Relaxed surfaces of ZrAl (Cmcm)

Miller indices refer to the conventional cell with roughly a = 3.3 Å, b = 10.9 Å, c = 4.3 Å. A slab's termination, or an adsorbate's site, needn't be the most stable one. Unless it was free, the lattice is the bulk crystal's, which may come from another functional.

A (010) slab (6 Al and 6 Zr atoms), relaxed in r2SCAN:
12
Lattice="3.3692 0 0 0 4.2744 0 0 0 29.3767" pbc="T T F"
Zr 0 1.069 7.681
Al 1.685 3.206 8.446
Al 1.685 1.069 10.048
Zr 0 3.206 10.957
Zr 1.685 1.069 12.952
Al 0 3.206 13.919
Al 0 1.069 15.458
Zr 1.685 3.206 16.425
Zr 0 1.069 18.42
Al 1.685 3.206 19.328
Al 1.685 1.069 20.93
Zr 0 3.206 21.696

A (001) slab (8 Al and 8 Zr atoms), relaxed in r2SCAN:
16
Lattice="3.3692 0 0 -1.6846 5.452 0 0 0 29.9604" pbc="T T F"
Al 0 4.816 7.414
Zr 0 1.784 7.664
Zr 1.685 3.722 9.595
Al 1.685 0.767 9.679
Zr 0 1.751 11.788
Al 0 4.673 11.774
Al 1.685 0.775 13.914
Zr 1.685 3.712 13.909
Al 0 4.678 16.046
Zr 0 1.74 16.051
Al 1.685 0.779 18.187
Zr 1.685 3.701 18.173
Al 0 4.685 20.281
Zr 0 1.73 20.366
Zr 1.685 3.668 22.297
Al 1.685 0.636 22.546

A (111) slab (12 Al and 12 Zr atoms), relaxed in r2SCAN:
24
Lattice="5.4426 0 0 1.0428 5.6103 0 0 0 28.7772" pbc="T T F"
Al 5.397 1.209 7.591
Zr 2.796 2.199 7.859
Zr 5.61 4.055 8.28
Al 2.846 5.061 8.37
Al 3.548 0.591 10.086
Zr 0.855 1.556 10.302
Zr 3.55 3.455 10.701
Al 6.252 4.396 11.054
Al 2.546 5.599 12.618
Zr 4.224 0.917 12.9
Zr 1.506 2.845 13.368
Al 4.229 3.776 13.516
Al 5.842 4.949 15.261
Zr 2.079 0.269 15.409
Zr 4.804 2.197 15.877
Al 2.083 3.126 16.159
Al 3.819 4.329 17.723
Zr 1.078 5.27 18.076
Zr 2.73 1.559 18.475
Al 5.48 2.523 18.691
Al 1.782 3.664 20.407
Zr 4.46 4.669 20.497
Zr 0.789 0.916 20.918
Al 3.631 1.905 21.187

A (130) slab (12 Al and 12 Zr atoms), relaxed in r2SCAN:
24
Lattice="4.2744 0 0 0 7.4341 0 0 0 28.4085" pbc="T T F"
Al 1.069 2.642 7.616
Zr 1.069 5.893 8.14
Zr 3.206 0.948 8.219
Al 3.206 3.942 8.48
Al 1.069 0.587 10.05
Zr 1.069 3.561 10.408
Zr 3.206 6.129 10.475
Al 3.206 1.697 11.086
Al 1.069 5.722 12.416
Zr 1.069 1.296 12.964
Zr 3.206 3.884 13.034
Al 3.206 6.852 13.462
Al 1.069 3.435 14.947
Zr 3.206 1.557 15.445
Zr 1.069 6.403 15.374
Al 3.206 4.565 15.993
Al 1.069 1.157 17.322
Zr 1.069 4.158 17.933
Zr 3.206 6.726 18
Al 3.206 2.266 18.358
Al 1.069 6.345 19.928
Zr 1.069 1.905 20.19
Zr 3.206 4.394 20.269
Al 3.206 0.211 20.792

A (021) slab (10 Al and 10 Zr atoms), relaxed in r2SCAN:
20
Lattice="3.3692 0 0 -1.6846 6.9278 0 0 0 31.0938" pbc="T T F"
Al 0 2.823 7.527
Zr 1.685 4.956 8.614
Zr 1.685 0.953 9.107
Al 0 3.034 10.147
Al 0 5.56 10.861
Zr 0 0.714 11.942
Zr 1.685 3.586 12.415
Al 0 5.662 13.502
Al 1.685 1.268 14.228
Zr 0 3.347 15.314
Zr 1.685 6.218 15.78
Al 1.685 1.369 16.866
Al 1.685 3.903 17.591
Zr 0 5.979 18.679
Zr 0 1.924 19.152
Al 1.685 4.005 20.233
Al 1.685 6.531 20.947
Zr 1.685 1.684 21.987
Zr 0 4.61 22.48
Al 1.685 6.742 23.566

A (112) slab (14 Al and 14 Zr atoms), relaxed in r2SCAN:
28
Lattice="5.7064 0 0 -1.9893 7.7279 0 0 0 26.8965" pbc="T T F"
Zr 0.719 7.35 7.736
Al 5.54 0.432 8.024
Al 0.172 4.674 8.2
Zr 3.011 5.332 8.743
Zr 1.702 2.148 9.438
Al 4.513 2.825 9.495
Al -0.76 7.154 10.071
Zr 4.06 0.136 10.562
Zr 0.722 4.842 11.018
Al 3.492 5.597 11.547
Al 0.207 2.147 11.841
Zr 3.047 2.836 12.185
Zr -0.346 7.569 12.868
Al 4.438 0.607 13.381
Al -0.721 4.757 13.516
Zr 2.074 5.522 14.028
Zr 0.67 2.527 14.711
Al 3.51 3.216 15.056
Al -1.764 7.495 15.349
Zr 2.995 0.522 15.878
Zr -0.343 5.227 16.334
Al 2.488 5.937 16.825
Al 4.91 2.539 17.401
Zr 2.015 3.215 17.458
Zr 0.706 0.032 18.154
Al 3.545 0.69 18.697
Al 3.883 4.932 18.873
Zr 1.009 5.741 19.16

A (041) slab (14 Al and 14 Zr atoms), relaxed in r2SCAN:
28
Lattice="3.3692 0 0 -1.6846 10.1394 0 0 0 29.31" pbc="T T F"
Zr 0 2.137 7.614
Al 1.685 7.242 7.631
Al 1.685 4.474 7.768
Zr 0 9.552 8.127
Zr 0 5.818 9.71
Al 0 0.628 10.051
Al 1.685 8.139 10.151
Zr 1.685 2.932 10.305
Zr 0 9.437 12.121
Al 0 4.255 12.251
Al 0 1.622 12.461
Zr 1.685 6.573 12.603
Zr 1.685 2.908 14.397
Al 0 7.848 14.589
Al 0 5.223 14.721
Zr 0 0.023 14.913
Zr 1.685 6.498 16.706
Al 1.685 1.31 16.849
Al 0 8.816 17.059
Zr 0 3.634 17.189
Zr 0 0 19.005
Al 1.685 4.932 19.159
Al 1.685 2.303 19.259
Zr 0 7.253 19.6
Zr 0 3.519 21.183
Al 1.685 8.597 21.542
Zr 1.685 0.794 21.696
Al 1.685 5.829 21.679

A (100) slab (14 Al and 14 Zr atoms), relaxed in r2SCAN:
28
Lattice="4.2744 0 0 0 10.9041 0 0 0 25.1077" pbc="T T F"
Al 3.206 4.67 7.632
Al 1.069 6.234 7.632
Zr 3.206 1.684 7.681
Zr 1.069 9.22 7.681
Zr 1.069 3.638 9.142
Zr 3.206 7.266 9.142
Al 1.069 0.752 9.21
Al 3.206 10.152 9.21
Zr 3.206 1.759 10.835
Al 3.206 4.672 10.822
Al 1.069 6.232 10.822
Zr 1.069 9.145 10.835
Al 1.069 0.774 12.554
Zr 1.069 3.781 12.554
Zr 3.206 7.123 12.554
Al 3.206 10.13 12.554
Zr 3.206 1.759 14.273
Al 3.206 4.672 14.285
Al 1.069 6.232 14.285
Zr 1.069 9.145 14.273
Al 1.069 0.752 15.898
Al 3.206 10.152 15.898
Zr 1.069 3.638 15.965
Zr 3.206 7.266 15.965
Zr 3.206 1.684 17.427
Zr 1.069 9.22 17.427
Al 3.206 4.67 17.476
Al 1.069 6.234 17.476
